Relaxed structures from a DFT study of an ordered monolayer of the phosphonic acid C11H25O3P (R-PO(OH)2 → RPO3H* + ½ H2, R = undecyl) on bare TiN(100)

They can include metastable forms, forms that only their symmetry keeps from distorting, and reference structures, such as a clean host or a free molecule. Many lattices were held, and may come from another functional. Learned potentials proposed many of the starting structures, and made any amorphous part.

A slab (22 C, 48 H, 20 N, 6 O, 2 P and 20 Ti atoms), relaxed in rev-vdW-DF2 with the first 20 atoms held:
118
Lattice="5.7992 3.3138 0 -3.3138 5.7992 0 0 0 42" pbc="T T F"
N 0 0 1
Ti -0.414 2.071 1
N 1.657 2.485 1
Ti 3.728 2.9 1
N -0.828 4.142 1
Ti 1.243 4.556 1
N 3.314 4.971 1
Ti -1.243 6.213 1
N 0.828 6.628 1
Ti 2.9 7.042 1
Ti 0 0 3.112
N -0.414 2.071 3.112
Ti 1.657 2.485 3.112
N 3.728 2.9 3.112
Ti -0.828 4.142 3.112
N 1.243 4.557 3.112
Ti 3.314 4.971 3.112
N -1.243 6.213 3.112
Ti 0.828 6.628 3.112
N 2.9 7.042 3.112
Ti -0.415 2.073 5.237
Ti 3.735 2.925 5.223
Ti 1.237 4.532 5.234
Ti -1.271 6.219 5.238
N 0.826 6.627 5.239
Ti 2.925 7.035 5.223
N 1.659 2.482 5.26
N 5.795 3.311 5.262
N -0.825 4.147 5.262
N 3.311 4.974 5.261
Ti 0.831 6.624 7.217
N 3.74 2.886 7.298
N 1.227 4.573 7.333
N -1.235 6.23 7.34
N 2.888 7.022 7.297
N -0.412 2.07 7.351
Ti 1.658 2.497 7.368
Ti 5.791 3.31 7.388
Ti -0.843 4.143 7.379
Ti 3.325 4.972 7.396
O 3.255 4.836 9.413
O 2.513 8.821 9.412
O 1.856 2.668 9.458
O -1.008 4.274 9.465
P -2.077 5.085 10.249
H 1.89 1.386 10.266
P 2.391 3.896 10.251
H 0.312 4.531 10.294
O 1.158 4.678 10.852
O -1.373 6.352 10.868
H 3.965 2.502 11.216
H 2.513 6.685 11.354
C 3.33 3.29 11.657
C 3.205 7.474 11.694
H -0.925 2.8 11.937
H 4.016 4.095 11.97
H 2.62 8.183 12.305
H 1.62 2.214 12.492
C -1.461 3.561 12.535
C 2.526 2.73 12.845
H -0.714 4.334 12.788
H 0.432 6.763 12.952
H 2.181 3.562 13.485
H 2.896 5.626 13.549
C 0.067 7.544 13.646
C 3.77 6.252 13.812
H -0.61 1.31 13.948
H 0.967 8.065 14.029
H -1.527 6.31 14.435
H 3.369 7.057 14.46
C -1.033 2.096 14.606
C -0.646 6.865 14.814
H -0.174 2.721 14.916
H 0.655 5.139 14.866
H 2.271 1.829 15.513
H 3.24 4.175 15.511
C 0.281 5.91 15.57
C 4.128 4.754 15.831
H 1.177 6.468 15.906
H 2.156 8.861 15.923
H -1.246 4.645 16.444
H 3.741 5.543 16.508
C 5.071 3.837 16.606
H 0.981 3.525 16.84
C -0.362 5.224 16.774
H 0.152 1.101 16.949
H 3.523 2.588 17.461
C 0.597 4.303 17.531
H -0.75 5.995 17.47
C 4.408 3.158 17.805
H 1.484 4.882 17.852
H 2.405 7.24 17.876
H -0.928 3.053 18.422
H 4.017 3.933 18.494
C 2.036 8.025 18.566
C -0.042 3.631 18.747
H 1.296 1.93 18.842
H -2.866 5.276 18.883
H -0.429 4.413 19.43
C 0.903 2.712 19.522
H 0.491 6.81 19.476
H 2.693 5.634 19.801
C 1.399 7.361 19.787
H 1.788 3.288 19.858
H -0.635 1.465 20.389
C 2.349 6.409 20.513
H 1.051 8.143 20.492
C 0.244 2.044 20.73
H 3.257 6.962 20.815
H -1.721 6.133 20.854
H -0.152 2.825 21.406
C 1.194 1.131 21.503
H 0.824 5.168 21.465
C 1.727 5.739 21.738
H 2.057 1.696 21.894
H 2.432 5.042 22.219
H 0.692 0.648 22.356
H 1.429 6.488 22.49

A slab (22 C, 48 H, 20 N, 6 O, 2 P and 20 Ti atoms), relaxed in rev-vdW-DF2 with the first 20 atoms held:
118
Lattice="0 10.77 0 -4.1423 -0.8285 0 0 0 42" pbc="T T F"
Ti -2.071 -0.414 1
N 0 0 1
N -2.485 1.657 1
Ti -0.414 2.071 1
Ti -2.9 3.728 1
N -0.828 4.142 1
N -3.314 5.799 1
Ti -1.243 6.213 1
Ti -3.728 7.87 1
N -1.657 8.285 1
N -2.071 -0.414 3.112
Ti 0 0 3.112
Ti -2.485 1.657 3.112
N -0.414 2.071 3.112
N -2.9 3.728 3.112
Ti -0.828 4.142 3.112
Ti -3.314 5.799 3.112
N -1.243 6.214 3.112
N -3.728 7.87 3.112
Ti -1.657 8.285 3.112
Ti -2.073 -0.411 5.25
Ti -0.413 2.063 5.238
Ti -2.898 3.704 5.223
N -0.83 4.138 5.247
N -3.313 5.798 5.233
Ti -1.243 6.217 5.223
Ti -3.728 7.892 5.219
N -0.001 0.003 5.268
N -2.485 1.65 5.269
N -1.654 8.289 5.255
Ti -3.312 5.802 7.221
N -2.081 -0.412 7.346
N -0.406 2.065 7.314
N -2.92 3.748 7.306
Ti -0.837 4.155 7.343
N -1.242 6.211 7.334
N -3.703 7.853 7.294
Ti -2.491 1.662 7.401
Ti -1.649 8.264 7.377
Ti -4.141 9.932 7.383
O -2.412 1.917 9.413
O -0.961 4.043 9.421
O -1.446 8.328 9.39
O -0.072 10.513 9.495
P -1.911 3.114 10.223
H -3.97 3.792 10.207
H -2.976 -0.592 10.347
P -0.932 9.477 10.266
O -3.109 4.011 10.732
O -2.151 10.215 10.949
H -3.167 7.66 11.286
H -0.079 2.178 11.378
C -1.082 2.512 11.703
C -0.033 8.748 11.653
H -0.55 7.788 11.843
H -1.634 1.598 11.987
H -0.466 4.406 12.586
H -3.631 9.725 12.731
C -0.995 3.485 12.885
C -4.122 8.758 12.935
H -2.013 3.789 13.188
H -1.008 9.817 13.265
H -3.409 1.676 13.747
H -2.362 7.756 13.714
C -0.27 2.846 14.071
C -3.372 8.048 14.064
H -3.89 7.101 14.317
H -0.812 1.93 14.382
H -3.704 3.859 14.96
H -2.709 9.853 15.05
C -0.123 3.783 15.269
C -3.247 8.92 15.312
H -1.123 4.139 15.584
H -0.115 10.069 15.637
H -2.567 1.926 16.131
H -1.532 7.901 16.155
C -3.56 2.298 16.455
C -2.535 8.24 16.481
H -4.129 1.398 16.765
H -3.087 7.323 16.767
H -2.803 4.117 17.354
H -1.832 10.064 17.408
C -3.384 3.223 17.658
C -2.392 9.153 17.699
H -0.232 4.43 17.98
H -3.396 9.507 18.01
H -1.705 2.156 18.508
H -0.699 8.133 18.583
C -2.69 2.542 18.838
C -1.699 8.496 18.892
H -3.276 1.651 19.14
H -2.267 7.594 19.197
H -1.898 4.339 19.752
H -0.983 10.335 19.777
C -2.494 3.453 20.05
C -1.553 9.437 20.088
H -3.477 3.845 20.378
H -2.554 9.806 20.386
H -0.831 2.35 20.884
H -4.011 7.598 20.998
C -1.808 2.749 21.22
C -0.868 8.8 21.296
H -2.406 1.864 21.515
H -1.442 7.907 21.616
H -0.99 4.524 22.143
H -0.142 10.646 22.152
C -1.591 3.644 22.441
C -0.717 9.759 22.478
H -2.565 4.042 22.781
H -1.715 10.137 22.77
H -4.07 1.675 23.274
H -3.178 7.91 23.421
C -0.902 2.912 23.593
C -0.036 9.118 23.687
H -1.514 2.066 23.946
H -0.623 8.265 24.065
H -0.72 3.578 24.451
H -4.057 9.007 24.514

A slab (22 C, 48 H, 20 N, 6 O, 2 P and 20 Ti atoms), relaxed in rev-vdW-DF2 with the first 20 atoms held:
118
Lattice="0 10.77 0 -4.1423 -0.8285 0 0 0 42" pbc="T T F"
Ti -2.071 -0.414 1
N 0 0 1
N -2.485 1.657 1
Ti -0.414 2.071 1
Ti -2.9 3.728 1
N -0.828 4.142 1
N -3.314 5.799 1
Ti -1.243 6.213 1
Ti -3.728 7.87 1
N -1.657 8.285 1
N -2.071 -0.414 3.112
Ti 0 0 3.112
Ti -2.485 1.657 3.112
N -0.414 2.071 3.112
N -2.9 3.728 3.112
Ti -0.828 4.142 3.112
Ti -3.314 5.799 3.112
N -1.243 6.214 3.112
N -3.728 7.87 3.112
Ti -1.657 8.285 3.112
Ti -2.075 -0.412 5.248
Ti -0.412 2.051 5.24
Ti -2.896 3.711 5.196
N -0.827 4.139 5.211
Ti -1.242 6.228 5.235
Ti -3.73 7.887 5.246
N -0.002 0 5.274
N -2.486 1.65 5.277
N -3.311 5.803 5.25
N -1.657 8.289 5.264
N -2.905 3.729 7.23
N -2.091 -0.395 7.331
N -0.416 2.07 7.341
Ti -0.828 4.138 7.26
Ti -3.304 5.777 7.285
N -1.236 6.211 7.338
N -3.711 7.849 7.337
Ti -0.007 0.017 7.413
Ti -2.499 1.684 7.418
Ti -1.65 8.266 7.372
O -0.93 4.162 9.326
O -0.133 10.586 9.437
O -2.567 2.236 9.528
O -1.557 8.418 9.46
O -3.242 4.85 9.717
H -0.038 5.255 9.664
P -2.2 3.638 9.998
H -2.77 7.867 10.326
P -0.667 9.409 10.256
O -3.612 7.759 10.894
H -2.422 -0.137 11.171
C -1.626 10.027 11.642
C -1.957 3.715 11.786
H -0.821 5.579 11.756
H -2.56 5.785 11.947
H -1.114 3.043 12.03
H -2.112 9.164 12.124
H -0.323 0.907 12.178
H -2.858 3.296 12.271
C -1.71 5.157 12.261
C -0.855 0.077 12.678
H -0.08 10.216 13.15
H -2.569 1.248 13.26
C -1.792 0.632 13.751
C -1.533 5.28 13.773
H -0.539 7.213 13.76
H -2.306 7.291 13.835
H -0.638 4.716 14.106
H -2.333 -0.205 14.23
C -1.427 6.739 14.225
H -0.484 2.251 14.34
H -2.397 4.81 14.283
C -1.093 1.464 14.823
H -2.766 2.759 15.246
H -0.375 0.825 15.376
C -1.378 6.891 15.744
H -2.329 8.827 15.742
C -2.06 2.118 15.809
H -0.566 8.904 15.879
H -0.459 6.415 16.14
H -2.224 6.328 16.186
C -1.456 8.34 16.223
H -2.68 1.34 16.289
H -0.72 3.707 16.405
C -1.371 2.954 16.886
H -3.008 4.32 17.238
H -0.696 2.302 17.476
H -2.651 -0.426 17.635
C -1.603 8.464 17.739
C -2.344 3.659 17.831
H -0.926 10.511 17.986
H -2.463 7.843 18.064
H -0.713 8.032 18.239
C -1.82 9.898 18.217
H -3.006 2.911 18.3
H -1.014 5.248 18.443
C -1.657 4.484 18.918
H -3.337 5.789 19.298
H -3.271 1.067 19.518
H -0.974 3.829 19.496
C -2.152 10.007 19.705
H -1.575 1.309 19.947
C -2.628 5.167 19.88
H -3.029 9.366 19.926
C -2.455 0.668 20.149
H -1.319 9.597 20.31
H -3.244 4.4 20.385
H -1.327 6.802 20.406
C -1.938 6.043 20.925
H -3.619 7.373 21.34
H -1.227 5.424 21.502
C -2.851 0.777 21.62
H -3.749 0.173 21.831
H -3.074 1.819 21.903
C -2.9 6.74 21.886
H -2.046 0.414 22.28
H -3.481 6.011 22.474
H -2.358 7.389 22.593

A slab (22 C, 48 H, 20 N, 6 O, 2 P and 20 Ti atoms), relaxed in rev-vdW-DF2 with the first 20 atoms held:
118
Lattice="5.7992 3.3138 0 -3.3138 5.7992 0 0 0 42" pbc="T T F"
N 0 0 1
Ti -0.414 2.071 1
N 1.657 2.485 1
Ti 3.728 2.9 1
N -0.828 4.142 1
Ti 1.243 4.556 1
N 3.314 4.971 1
Ti -1.243 6.213 1
N 0.828 6.628 1
Ti 2.9 7.042 1
Ti 0 0 3.112
N -0.414 2.071 3.112
Ti 1.657 2.485 3.112
N 3.728 2.9 3.112
Ti -0.828 4.142 3.112
N 1.243 4.557 3.112
Ti 3.314 4.971 3.112
N -1.243 6.213 3.112
Ti 0.828 6.628 3.112
N 2.9 7.042 3.112
Ti -0.427 2.044 5.232
N 1.655 2.488 5.222
Ti 3.74 2.902 5.239
N -0.83 4.137 5.248
Ti 1.264 4.565 5.226
Ti -1.239 6.224 5.222
Ti 2.877 7.047 5.241
N 3.313 4.973 5.276
N -3.309 5.798 5.278
N 0.826 6.628 5.263
Ti -0.83 4.136 7.238
N -0.426 2.091 7.321
Ti 1.671 2.465 7.266
N 3.739 2.905 7.341
N 1.216 4.537 7.296
N -1.229 6.198 7.297
Ti 0 0.03 7.441
Ti 3.286 4.963 7.408
Ti 0.836 6.635 7.415
N 2.915 7.051 7.36
O 1.857 2.326 9.386
O 0.943 6.538 9.4
O 0.18 0.417 9.455
O 2.811 4.778 9.538
H 2.259 3.232 9.657
P 0.628 1.652 10.241
P 1.816 5.679 10.328
O -0.367 2.772 10.469
H 0.337 3.995 10.874
H 3.426 7.281 10.929
O 0.897 4.799 11.257
H -1.259 6.025 11.464
C 2.661 6.737 11.505
C 1.403 1.067 11.757
H 1.916 7.478 11.844
H 2.985 2.546 11.871
H 3.905 5.155 12.304
H 0.592 0.65 12.384
C 2.214 2.108 12.535
C 3.291 5.989 12.689
H 1.57 2.946 12.852
H -0.869 4.063 12.89
H 2.494 5.539 13.309
H 0.186 6.412 13.423
C -1.632 3.597 13.538
H 4.544 2.879 13.836
C -0.418 7.279 13.752
H -2.247 4.429 13.934
H -0.341 2.04 14.315
H -1.191 6.869 14.432
C 3.78 2.459 14.521
C -0.928 2.898 14.701
H 0.758 4.248 14.783
H 3.176 3.323 14.858
H 4.12 5.776 15.391
H 1.752 6.744 15.377
C -0.003 3.839 15.477
C 1.161 7.615 15.721
H -0.585 4.712 15.83
H -2.967 5.674 15.797
H 1.28 2.311 16.321
H 0.396 7.205 16.41
C 2.07 8.574 16.488
C 0.696 3.185 16.669
H 2.384 4.54 16.741
H 4.793 3.644 16.836
H 3.355 7.049 17.333
H -0.067 2.779 17.363
C 1.614 4.141 17.432
H -1.336 5.953 17.743
C 2.771 7.923 17.681
H 1.031 5.02 17.768
H 2.882 2.616 18.297
C -2.109 5.568 18.437
H 2.009 7.518 18.376
C 2.301 3.495 18.636
H 3.992 4.845 18.72
H 0.625 0.655 18.76
H 1.529 3.096 19.323
H -0.867 4.037 19.333
C 3.22 4.443 19.407
C -1.428 4.937 19.651
H 0.287 6.249 19.662
H 2.641 5.321 19.752
H 4.489 2.913 20.255
H -2.199 4.576 20.36
C -0.482 5.896 20.375
C 3.907 3.785 20.605
H -0.194 1.837 20.711
H -1.043 6.797 20.682
H 3.137 3.381 21.289
H 0.773 4.378 21.317
C 4.821 4.742 21.37
C 0.197 5.275 21.595
H 4.253 5.597 21.773
H 0.89 5.983 22.077
H -0.478 0.926 22.214
H -0.548 4.968 22.349

A slab (11 C, 24 H, 12 N, 3 O, 1 P and 12 Ti atoms), relaxed in rev-vdW-DF2 with the first 12 atoms held:
63
Lattice="-3.3138 5.7992 0 -4.1423 -0.8285 0 0 0 42" pbc="T T F"
Ti -2.071 -0.414 1
N 0 0 1
Ti -4.557 1.243 1
N -2.485 1.657 1
N -4.971 3.314 1
Ti -2.9 3.728 1
N -2.071 -0.414 3.112
Ti 0 0 3.112
N -4.557 1.243 3.112
Ti -2.485 1.657 3.112
Ti -4.971 3.314 3.112
N -2.9 3.728 3.112
Ti -2.073 -0.394 5.228
Ti -4.554 1.22 5.238
N -4.972 3.312 5.245
Ti -2.902 3.73 5.242
N -2.488 1.662 5.26
N -3.312 5.795 5.261
Ti -4.973 3.316 7.24
N -4.574 1.256 7.337
N -5.37 5.373 7.313
Ti -2.492 1.661 7.372
N -2.901 3.728 7.366
Ti -3.314 5.792 7.389
O -4.006 -0.685 9.41
O -2.595 1.49 9.476
P -3.475 0.478 10.257
H -1.387 1.983 10.349
O -4.679 1.279 10.907
H -4.902 5.219 11.092
C -2.506 -0.227 11.595
H -2.776 4.536 11.586
H -2.202 0.576 12.289
C -6.492 4.406 12.329
H -4.678 3.275 12.564
H -7.335 4.778 12.939
H -2.511 2.646 13.186
C -5.5 3.64 13.205
C -1.986 3.279 13.927
H -5.044 4.326 13.945
H -4.363 1.212 13.97
H -2.767 3.636 14.626
C -5.111 1.6 14.687
H -2.152 0.618 14.755
H -4.548 2.243 15.391
C -1.591 1.265 15.457
H -7.271 5.002 15.513
C -0.572 0.42 16.221
H -2.346 1.657 16.165
H -5.044 4.394 16.283
H -4.159 0.239 16.926
C -4.505 5.053 16.99
H -2.708 3.852 17.09
H -1.961 -0.361 17.684
H -4.649 2.404 17.785
C -3.491 4.223 17.778
C -4.119 3.041 18.516
H -2.969 4.877 18.503
H -2.336 1.783 18.637
H -4.897 3.418 19.204
C -3.119 2.19 19.298
H -3.618 1.338 19.789
H -2.615 2.781 20.08

A slab (11 C, 24 H, 12 N, 3 O, 1 P and 12 Ti atoms), relaxed in rev-vdW-DF2 with the first 12 atoms held:
63
Lattice="-3.3138 5.7992 0 -4.1423 -0.8285 0 0 0 42" pbc="T T F"
Ti -2.071 -0.414 1
N 0 0 1
Ti -4.557 1.243 1
N -2.485 1.657 1
N -4.971 3.314 1
Ti -2.9 3.728 1
N -2.071 -0.414 3.112
Ti 0 0 3.112
N -4.557 1.243 3.112
Ti -2.485 1.657 3.112
Ti -4.971 3.314 3.112
N -2.9 3.728 3.112
N -0.002 0.001 5.248
Ti -4.565 1.265 5.235
Ti -2.896 3.711 5.232
Ti -5.385 5.379 5.244
N -2.487 1.651 5.251
N -4.972 3.318 5.268
Ti -3.315 5.795 7.245
N -4.57 1.226 7.33
N -2.893 3.746 7.318
Ti -2.491 1.654 7.351
Ti -4.974 3.322 7.406
N -5.387 5.382 7.37
O -2.646 1.769 9.426
O -4.775 3.201 9.459
H -1.408 1.647 10.155
P -3.888 2.224 10.238
O -4.652 0.912 10.669
H -6.343 3.827 11.178
H -3.894 5.016 11.508
C -3.378 2.931 11.816
C -3.034 4.423 11.863
H -2.532 2.318 12.177
H -4.219 2.725 12.502
H -2.377 -0.023 12.834
H -4.081 0.268 13.192
C -6.821 3.989 13.301
C -3.204 -0.328 13.505
H -5.954 3.389 13.642
H -3.514 4.527 13.969
H -1.772 1.832 14.541
H -3.484 2.062 14.913
C -2.844 -0.001 14.955
C -2.587 1.482 15.205
H -5.264 5.215 15.254
H -3.661 -0.346 15.619
H -5.367 2.849 16.21
H -2.942 3.852 16.576
C -2.229 1.816 16.654
H -1.311 1.269 16.945
C -2.025 3.311 16.882
H -3.028 1.446 17.326
H -4.879 4.732 17.812
H -6.593 4.87 18.203
C -5.821 2.859 18.322
C -5.656 4.367 18.51
H -4.887 2.345 18.625
H -2.467 3.312 19.003
C -5.298 4.78 19.935
H -1.86 0.073 20.02
H -4.356 4.309 20.259
H -6.083 4.476 20.646

A slab (11 C, 24 H, 12 N, 3 O, 1 P and 12 Ti atoms), relaxed in rev-vdW-DF2 with the first 12 atoms held:
63
Lattice="-3.3138 5.7992 0 -4.1423 -0.8285 0 0 0 42" pbc="T T F"
Ti -2.071 -0.414 1
N 0 0 1
Ti -4.557 1.243 1
N -2.485 1.657 1
N -4.971 3.314 1
Ti -2.9 3.728 1
N -2.071 -0.414 3.112
Ti 0 0 3.112
N -4.557 1.243 3.112
Ti -2.485 1.657 3.112
Ti -4.971 3.314 3.112
N -2.9 3.728 3.112
Ti -4.557 1.248 5.243
N -2.485 1.655 5.246
Ti -2.905 3.745 5.23
Ti -5.379 5.363 5.236
N -4.142 -0.823 5.253
N -4.971 3.309 5.266
Ti -2.487 1.66 7.243
N -2.062 -0.397 7.332
N -2.909 3.71 7.315
Ti -4.139 -0.826 7.355
N -4.556 1.244 7.367
Ti -4.97 3.306 7.402
O -5.163 3.419 9.44
O -7.299 4.856 9.441
H -1.094 -0.026 10.194
P -6.067 4.36 10.243
O -1.976 -0.151 10.724
H -2.008 2.298 11.338
H -3.523 4.187 11.735
C -6.582 3.547 11.78
H -4.745 2.366 11.899
C -5.83 2.237 12.063
H -6.422 4.28 12.589
H -1.6 0.484 13.036
C -1.928 2.566 13.489
H -4.294 0.506 13.576
H -3.016 2.465 13.67
C -1.239 1.23 13.766
H -5.716 2.499 14.212
H -4.493 4.423 14.685
C -1.458 0.708 15.185
H -3.022 5.234 15.225
H -2.545 0.627 15.383
C -4.109 5.153 15.426
H -1.075 1.443 15.919
H -4.061 2.522 16.296
H -2.577 3.318 16.82
C -4.32 4.598 16.835
C -3.66 3.237 17.041
H -5.405 4.517 17.042
H -3.924 5.315 17.58
H -3.6 0.608 17.831
H -2.115 1.373 18.386
C -3.847 2.661 18.444
C -3.196 1.287 18.605
H -4.929 2.588 18.673
H -3.425 3.362 19.192
C -3.396 0.666 19.985
H -2.9 -0.316 20.062
H -4.466 0.52 20.205
H -2.981 1.314 20.776

A slab (22 C, 48 H, 28 N, 6 O, 2 P and 28 Ti atoms), relaxed in rev-vdW-DF2 with the first 28 atoms held:
134
Lattice="-5.7992 7.4561 0 -5.7992 -3.3138 0 0 0 42" pbc="T T F"
Ti -6.214 -1.243 1
N -4.142 -0.829 1
Ti -2.071 -0.414 1
N 0 0 1
N -6.628 0.828 1
Ti -4.557 1.243 1
N -2.485 1.657 1
N -9.113 2.485 1
Ti -7.042 2.9 1
N -4.971 3.314 1
Ti -2.9 3.728 1
Ti -9.527 4.556 1
N -7.456 4.971 1
Ti -5.385 5.385 1
N -6.214 -1.243 3.112
Ti -4.142 -0.829 3.112
N -2.071 -0.414 3.112
Ti 0 0 3.112
Ti -6.628 0.828 3.112
N -4.557 1.243 3.112
Ti -2.485 1.657 3.112
Ti -9.113 2.485 3.112
N -7.042 2.9 3.112
Ti -4.971 3.314 3.112
N -2.9 3.728 3.112
N -9.527 4.557 3.112
Ti -7.456 4.971 3.112
N -5.385 5.385 3.112
Ti -6.192 -1.216 5.22
Ti -2.098 -0.417 5.222
N -0.007 -0.002 5.236
Ti -8.698 0.43 5.244
Ti -4.574 1.248 5.241
N -2.485 1.663 5.245
Ti -7.038 2.881 5.242
Ti -9.527 4.554 5.213
N -7.451 4.967 5.243
Ti -5.366 5.364 5.215
N -4.143 -0.826 5.257
N -6.631 0.829 5.267
N -9.109 2.488 5.259
N -4.969 3.31 5.268
Ti -2.486 1.644 7.233
Ti -7.465 4.975 7.232
Ti -5.802 7.452 7.217
N -6.227 -1.271 7.308
N -8.682 0.406 7.343
N -9.532 4.559 7.325
N -5.413 5.397 7.308
Ti -4.134 -0.849 7.388
N -2.061 -0.415 7.376
Ti -6.616 0.822 7.38
N -4.541 1.253 7.351
Ti -9.111 2.504 7.381
N -7.042 2.91 7.369
Ti -4.973 3.338 7.385
O -4.321 -0.877 9.418
O -9.368 2.506 9.396
O -6.465 0.569 9.497
O -4.831 3.56 9.503
P -5.197 0.064 10.244
H -4.564 2.177 10.228
P -4.027 4.651 10.266
H -7.741 0.652 10.358
O -4.358 1.313 10.731
H -6.271 -2.676 10.913
O -8.576 0.668 10.959
H -5.978 5.607 11.233
H -1.821 1.724 11.306
C -5.004 5.281 11.639
C -6.637 -1.943 11.658
C -5.658 -0.768 11.768
H -6.411 2.806 11.841
H -10.265 2.88 11.955
H -4.704 -1.103 12.209
H -2.185 -0.971 12.301
H -6.067 0.002 12.446
C -6.396 3.394 12.777
H -7.322 4.001 12.776
C -5.174 4.313 12.822
H -4.265 3.698 12.924
H -3.117 0.339 13.036
C -0.993 0.696 13.026
C -2.186 -0.25 13.144
H -5.861 -3.161 13.275
H -7.808 0.997 13.273
H -5.231 4.913 13.749
H -6.893 -1.833 13.801
H -9.306 4.862 13.809
H -5.488 1.807 13.923
C -6.38 2.462 13.992
C -7.626 1.602 14.18
H -8.513 2.258 14.282
C -2.193 -1.009 14.473
H -7.073 5.837 14.547
C -3.408 -1.911 14.677
H -4.331 -1.297 14.685
H -3.076 2.459 14.728
H -6.225 3.07 14.907
H -2.136 -0.282 15.307
H -6.61 0.066 15.315
H -10.479 3.162 15.277
C -7.52 0.693 15.405
C -2.935 3.105 15.617
H -3.848 3.728 15.683
H -8.231 4.086 15.942
C -9.143 4.714 15.959
H -5.481 -3.005 16.177
H -4.18 0.674 16.21
C -10.367 3.824 16.158
H -7.363 1.314 16.309
H -5.824 4.731 16.676
H -1.915 1.609 16.805
H -9.03 5.387 16.83
C -2.829 2.233 16.867
C -4.043 1.333 17.09
H -4.957 1.956 17.143
H -9.399 2.343 17.405
C -10.316 2.965 17.421
C -5.741 5.376 17.571
H -6.653 6.002 17.574
H -5.333 -1.076 17.715
H -2.688 2.882 17.754
H -3.031 -0.15 18.293
H -10.227 3.62 18.31
C -3.94 0.478 18.353
C -5.168 -0.405 18.574
H -6.077 0.208 18.689
H -4.819 3.858 18.839
C -5.711 4.506 18.826
H -6.599 3.855 18.888
H -3.794 1.139 19.228
H -5.067 -1.031 19.475
H -5.685 5.126 19.738

A slab (22 C, 48 H, 28 N, 6 O, 2 P and 28 Ti atoms), relaxed in rev-vdW-DF2 with the first 28 atoms held:
134
Lattice="-5.7992 7.4561 0 -5.7992 -3.3138 0 0 0 42" pbc="T T F"
Ti -6.214 -1.243 1
N -4.142 -0.829 1
Ti -2.071 -0.414 1
N 0 0 1
N -6.628 0.828 1
Ti -4.557 1.243 1
N -2.485 1.657 1
N -9.113 2.485 1
Ti -7.042 2.9 1
N -4.971 3.314 1
Ti -2.9 3.728 1
Ti -9.527 4.556 1
N -7.456 4.971 1
Ti -5.385 5.385 1
N -6.214 -1.243 3.112
Ti -4.142 -0.829 3.112
N -2.071 -0.414 3.112
Ti 0 0 3.112
Ti -6.628 0.828 3.112
N -4.557 1.243 3.112
Ti -2.485 1.657 3.112
Ti -9.113 2.485 3.112
N -7.042 2.9 3.112
Ti -4.971 3.314 3.112
N -2.9 3.728 3.112
N -9.527 4.557 3.112
Ti -7.456 4.971 3.112
N -5.385 5.385 3.112
Ti -6.233 -1.223 5.215
N -4.148 -0.824 5.243
Ti -2.072 -0.409 5.212
Ti -4.56 1.262 5.244
N -9.113 2.48 5.247
Ti -7.024 2.895 5.241
Ti -2.905 3.712 5.245
N -11.591 4.145 5.236
Ti -9.502 4.561 5.223
Ti -5.404 5.356 5.22
N -6.631 0.832 5.263
N -2.489 1.655 5.262
N -4.968 3.313 5.272
N -7.456 4.97 5.255
Ti -5.795 -3.309 7.218
Ti -4.136 -0.831 7.231
Ti -9.113 2.501 7.235
N -6.186 -1.254 7.31
N -2.066 -0.415 7.321
N -7.058 2.894 7.349
N -2.924 3.733 7.338
N -5.368 5.412 7.307
Ti -6.632 0.803 7.372
N -4.558 1.232 7.376
Ti -2.485 1.632 7.383
Ti -4.982 3.318 7.395
N -9.535 4.558 7.377
Ti -7.463 4.999 7.387
O -6.854 0.606 9.446
O -2.185 1.597 9.429
O -7.239 5.093 9.407
O -5.164 3.542 9.536
H -7.174 1.971 10.101
P -6.461 4.06 10.225
P -7.541 -0.524 10.267
H -3.829 3.428 10.457
O -7.418 2.849 10.564
H -5.502 -1.428 11.038
O -2.991 3.385 11.04
H -5.405 6.74 11.214
H -9.887 2.261 11.44
H -5.624 1.09 11.503
C -6.348 -0.938 11.557
C -6.068 4.762 11.831
C -5.053 5.909 11.854
H -6.787 -1.677 12.249
C -5.879 0.341 12.271
H -7.035 5.085 12.253
H -5.712 3.928 12.462
H -3.798 -0.169 12.59
H -6.724 0.764 12.846
H -9.423 4.803 12.79
H -4.186 2.286 12.941
C -4.658 0.204 13.181
H -8.508 3.349 13.211
C -10.645 3.083 13.292
C -9.4 3.943 13.489
H -5.743 6.952 13.63
C -4.322 1.573 13.776
H -4.838 -0.537 13.983
H -4.77 5.516 13.961
H -2.198 1.277 14.098
H -8.523 0.423 14.264
H -5.194 1.936 14.355
H -7.963 6.107 14.44
C -3.08 1.643 14.66
C -9.265 4.45 14.925
H -7.111 4.653 14.973
C -2.822 3.071 15.145
H -4.356 -2.4 15.184
C -8.005 5.276 15.172
H -6.49 -0.419 15.48
H -3.188 0.967 15.53
H -9.279 3.587 15.619
H -7.118 2.022 15.664
H -3.714 3.43 15.695
C -7.39 -0.092 16.036
H -0.801 0.024 16.053
C -7.185 1.339 16.535
C -7.917 5.853 16.585
H -5.763 6.045 16.647
H -3.009 -0.973 16.778
C -6.655 6.68 16.816
H -7.475 -0.775 16.903
H -5.051 1.17 16.854
H -5.661 3.61 16.99
H -8.082 1.66 17.101
H -7.963 5.031 17.324
C -5.945 1.511 17.412
H -5.266 -1.851 17.6
C -5.73 2.951 17.877
C -0.773 -0.145 18.205
H -3.578 2.803 18.204
H -6.023 0.847 18.294
H -10.222 4.203 18.255
C -5.313 -2.614 18.399
H -1.669 0.486 18.374
H -6.623 3.289 18.436
C -4.484 3.124 18.745
H -4.341 4.174 19.048
H -6.61 6.518 18.977
H -4.554 2.515 19.662
C -5.241 -1.928 19.762
H -6.111 -1.267 19.917
H -4.331 -1.314 19.859
H -5.238 -2.668 20.58
